Relaxed structures: C2/m As2Te3(001) on R-3m Ba2PCl(0001)

4 cells of As2Te3(001) on 6 of Ba2PCl(0001), with [010] along [01-10]; the film is strained by +0.0% and −4.9% in the plane and +1.3% along its normal. The learned potential PET-MAD placed the film on the substrate, for up to three pairs of terminations. DFT then relaxed up to 6 Å on each side of the interface, with the rest of the substrate held and the rest of the film rigid, and the same atoms of each slab alone.

The interface (48 As, 36 Ba, 18 Cl, 18 P and 72 Te atoms), relaxed in r2SCAN+rVV10:
192
Lattice="-6.9668 4.0223 0 -6.9668 -12.0669 0 0 0 67.2" pbc="T T F"
Cl -6.899 -6.744 7.332
Cl -4.577 -2.722 7.332
Cl -2.254 1.3 7.332
Ba -9.177 -8.114 9.048
Ba -6.855 -4.092 9.048
Ba -4.532 -0.069 9.048
Ba -4.748 -7.987 9.199
Ba -2.426 -3.965 9.199
Ba -0.104 0.057 9.199
P -9.3 -5.362 10.762
P -6.978 -1.339 10.762
P -4.656 2.683 10.762
P -6.962 -9.391 10.878
P -4.64 -5.369 10.878
P -2.317 -1.347 10.878
Ba -11.569 -6.734 12.477
Ba -7.011 -6.681 12.506
Ba -9.247 -2.712 12.477
Ba -4.689 -2.659 12.506
Ba -6.925 1.31 12.477
Ba -2.367 1.364 12.506
Cl -9.289 -8.045 14.576
Cl -4.645 -8.045 14.576
Cl -6.967 -4.022 14.576
Cl -2.322 -4.022 14.576
Cl -4.645 0 14.576
Cl 0 0 14.576
Ba -6.967 -9.385 16.612
Ba -9.289 -5.363 16.612
Ba -4.645 -5.363 16.612
Ba -6.967 -1.341 16.612
Ba -2.322 -1.341 16.612
Ba -4.645 2.682 16.612
P -11.611 -6.704 18.297
P -6.967 -6.704 18.297
P -9.289 -2.681 18.297
P -4.645 -2.682 18.297
P -6.967 1.341 18.297
P -2.322 1.341 18.297
Ba -9.289 -8.045 19.982
Ba -4.645 -8.045 19.982
Ba -6.967 -4.022 19.982
Ba -2.322 -4.022 19.982
Ba -4.645 0 19.982
Ba 0 0 19.982
Cl -6.967 -9.385 22.018
Cl -9.289 -5.363 22.018
Cl -4.645 -5.363 22.018
Cl -6.967 -1.341 22.018
Cl -2.322 -1.341 22.018
Cl -4.645 2.682 22.018
Ba -6.963 -6.696 24.045
Ba -11.6 -6.718 24.057
Ba -9.271 -2.683 24.071
Ba -4.658 -2.675 24.077
Ba -6.972 1.323 24.098
Ba -2.346 1.328 24.058
P -6.992 -12.05 25.734
P -9.247 -8.073 25.724
P -4.654 -8.04 25.712
P -6.931 -4.031 25.753
P -2.36 -4.026 25.772
P -4.647 -0.026 25.761
Ba -6.899 -9.414 27.413
Ba -9.292 -5.345 27.441
Ba -11.639 -9.353 27.452
Ba -4.604 -5.414 27.459
Ba -2.317 -1.354 27.457
Ba -7.073 -1.337 27.534
Cl -6.97 1.415 28.914
Cl -11.531 -6.67 28.98
Cl -9.431 -2.829 29.111
As -4.604 -3.095 31.015
As -9.897 -8.247 31.142
As -6.559 -10.152 31.183
As -7.984 -0.947 31.154
Te -5.227 -7.994 31.828
Te -8.658 -6.035 31.765
Te -3.366 -0.945 31.751
Te -6.794 1.13 32.195
Te -3.342 -4.991 32.51
Te -6.872 -2.969 32.52
Te -12.137 -7.937 32.635
Te -8.696 -9.999 32.801
As -7.267 -7.614 33.839
As -10.766 -5.613 33.847
As -2.026 -2.64 33.941
As -5.542 -0.613 33.956
Te -6.046 -5.526 35.076
Te -9.531 -3.517 35.086
Te -0.836 -0.516 35.119
Te -4.324 1.495 35.126
Te -6.033 -9.501 35.566
Te -9.534 -7.482 35.586
Te -7.77 -0.496 35.621
Te -4.278 -2.528 35.729
As -4.811 -7.402 36.824
As -8.295 -5.39 36.824
As -3.07 -0.362 36.824
As -6.553 1.649 36.824
Te -8.691 -10.148 38.292
Te -12.174 -8.137 38.292
Te -3.466 -5.12 38.292
Te -6.949 -3.109 38.292
Te -6.977 -7.143 38.785
Te -10.461 -5.132 38.785
Te -1.752 -2.115 38.785
Te -5.236 -0.104 38.785
As -5.753 -5.052 39.792
As -9.236 -3.041 39.792
As -0.528 -0.024 39.792
As -4.011 1.987 39.792
As -5.945 -9.34 41.077
As -9.429 -7.328 41.077
As -4.204 -2.301 41.077
As -7.687 -0.29 41.077
Te -4.726 -7.25 42.103
Te -8.209 -5.239 42.103
Te -2.984 -0.211 42.103
Te -6.467 1.8 42.103
Te -8.235 -9.266 42.585
Te -11.718 -7.254 42.585
Te -3.01 -4.238 42.585
Te -6.493 -2.227 42.585
As -6.886 -6.994 44.05
As -10.369 -4.983 44.05
As -1.661 -1.966 44.05
As -5.144 0.045 44.05
Te -5.648 -4.855 45.21
Te -9.131 -2.844 45.21
Te -0.422 0.173 45.21
Te -3.906 2.184 45.21
Te -5.668 -8.869 45.791
Te -9.152 -6.858 45.791
Te -3.927 -1.83 45.791
Te -7.41 0.181 45.791
As -4.426 -6.735 46.939
As -7.91 -4.724 46.939
As -2.685 0.304 46.939
As -6.168 2.316 46.939
Te -8.306 -9.481 48.408
Te -11.789 -7.47 48.408
Te -3.081 -4.453 48.408
Te -6.564 -2.442 48.408
Te -6.592 -6.476 48.9
Te -10.076 -4.465 48.9
Te -1.367 -1.448 48.9
Te -4.851 0.563 48.9
As -7.11 -11.424 49.908
As -10.593 -9.413 49.908
As -5.368 -4.385 49.908
As -8.851 -2.374 49.908
As -5.56 -8.673 51.193
As -9.044 -6.662 51.193
As -3.819 -1.634 51.193
As -7.302 0.377 51.193
Te -4.341 -6.583 52.218
Te -7.824 -4.572 52.218
Te -2.599 0.456 52.218
Te -6.082 2.467 52.218
Te -7.85 -8.599 52.7
Te -11.333 -6.588 52.7
Te -2.625 -3.571 52.7
Te -6.108 -1.56 52.7
As -6.501 -6.328 54.166
As -9.984 -4.316 54.166
As -1.276 -1.3 54.166
As -4.759 0.711 54.166
Te -7.004 -11.205 55.297
Te -10.487 -9.193 55.297
Te -5.262 -4.166 55.297
Te -8.745 -2.154 55.297
Te -5.238 -8.145 55.945
Te -8.721 -6.134 55.945
Te -3.496 -1.106 55.945
Te -6.979 0.905 55.945
As -3.991 -6 57.089
As -7.475 -3.989 57.089
As -2.25 1.039 57.089
As -5.733 3.05 57.089
Te -7.858 -8.653 58.392
Te -11.342 -6.641 58.392
Te -2.633 -3.625 58.392
Te -6.117 -1.614 58.392
Te -6.114 -5.627 59.091
Te -9.597 -3.616 59.091
Te -0.889 -0.599 59.091
Te -4.372 1.412 59.091
As -6.615 -10.521 59.881
As -10.098 -8.51 59.881
As -4.873 -3.482 59.881
As -8.357 -1.471 59.881

The strained slab of C2/m As2Te3(001) alone (48 As and 72 Te atoms), relaxed in r2SCAN+rVV10:
120
Lattice="-6.9668 4.0223 0 -6.9668 -12.0669 0 0 0 43.2" pbc="T T F"
As -6.355 -10.082 7.247
As -9.838 -8.069 7.247
As -4.613 -3.042 7.248
As -8.096 -1.031 7.246
Te -5.115 -7.935 8.022
Te -8.597 -5.922 8.021
Te -3.373 -0.895 8.022
Te -6.856 1.117 8.02
Te -8.585 -9.923 8.765
Te -12.069 -7.912 8.765
Te -3.36 -4.896 8.765
Te -6.844 -2.884 8.765
As -7.228 -7.568 10.004
As -10.711 -5.558 10.004
As -2.002 -2.542 10.004
As -5.487 -0.529 10.003
Te -6.013 -5.462 11.205
Te -9.496 -3.452 11.205
Te -0.788 -0.435 11.205
Te -4.271 1.576 11.204
Te -5.99 -9.451 11.731
Te -9.474 -7.44 11.732
Te -4.248 -2.411 11.73
Te -7.732 -0.401 11.732
As -4.766 -7.321 12.926
As -8.249 -5.31 12.926
As -3.024 -0.282 12.926
As -6.508 1.73 12.926
Te -8.645 -10.067 14.395
Te -12.129 -8.056 14.395
Te -3.42 -5.039 14.395
Te -6.904 -3.028 14.395
Te -6.932 -7.062 14.887
Te -10.415 -5.051 14.887
Te -1.707 -2.034 14.887
Te -5.19 -0.023 14.887
As -5.708 -4.971 15.895
As -9.191 -2.96 15.895
As -0.483 0.057 15.895
As -3.966 2.068 15.895
As -5.9 -9.259 17.18
As -9.383 -7.248 17.18
As -4.158 -2.22 17.18
As -7.642 -0.209 17.18
Te -4.68 -7.169 18.206
Te -8.164 -5.158 18.206
Te -2.939 -0.13 18.206
Te -6.422 1.881 18.206
Te -8.189 -9.185 18.687
Te -11.673 -7.174 18.687
Te -2.964 -4.157 18.687
Te -6.448 -2.146 18.687
As -6.84 -6.914 20.153
As -10.324 -4.902 20.153
As -1.615 -1.886 20.153
As -5.099 0.125 20.153
Te -7.344 -11.813 21.313
Te -10.827 -9.802 21.313
Te -5.602 -4.774 21.313
Te -9.086 -2.763 21.313
Te -5.623 -8.789 21.894
Te -9.107 -6.777 21.894
Te -3.881 -1.75 21.894
Te -7.365 0.262 21.894
As -4.381 -6.654 23.042
As -7.864 -4.643 23.042
As -2.639 0.385 23.042
As -6.123 2.396 23.042
Te -8.26 -9.4 24.511
Te -11.744 -7.389 24.511
Te -3.035 -4.372 24.511
Te -6.519 -2.361 24.511
Te -6.547 -6.396 25.003
Te -10.03 -4.384 25.003
Te -1.322 -1.368 25.003
Te -4.805 0.643 25.003
As -7.064 -11.344 26.011
As -10.548 -9.332 26.011
As -5.323 -4.304 26.011
As -8.806 -2.293 26.011
As -5.515 -8.592 27.295
As -8.998 -6.581 27.295
As -3.773 -1.553 27.295
As -7.257 0.458 27.295
Te -4.295 -6.502 28.321
Te -7.779 -4.491 28.321
Te -2.554 0.537 28.321
Te -6.037 2.548 28.321
Te -7.804 -8.518 28.803
Te -11.288 -6.507 28.803
Te -2.579 -3.49 28.803
Te -6.063 -1.479 28.803
As -6.455 -6.247 30.268
As -9.939 -4.236 30.268
As -1.23 -1.219 30.268
As -4.714 0.792 30.268
Te -6.958 -11.124 31.4
Te -10.442 -9.113 31.4
Te -5.217 -4.085 31.4
Te -8.7 -2.074 31.4
Te -5.192 -8.064 32.048
Te -8.676 -6.053 32.048
Te -3.451 -1.025 32.048
Te -6.934 0.986 32.048
As -3.946 -5.919 33.192
As -7.43 -3.908 33.192
As -2.205 1.12 33.192
As -5.688 3.131 33.192
Te -7.813 -8.572 34.494
Te -11.296 -6.561 34.494
Te -2.588 -3.544 34.494
Te -6.071 -1.533 34.494
Te -6.069 -5.546 35.194
Te -9.552 -3.535 35.194
Te -0.843 -0.518 35.194
Te -4.327 1.493 35.194
As -6.57 -10.441 35.984
As -10.053 -8.429 35.984
As -4.828 -3.402 35.984
As -8.311 -1.39 35.984
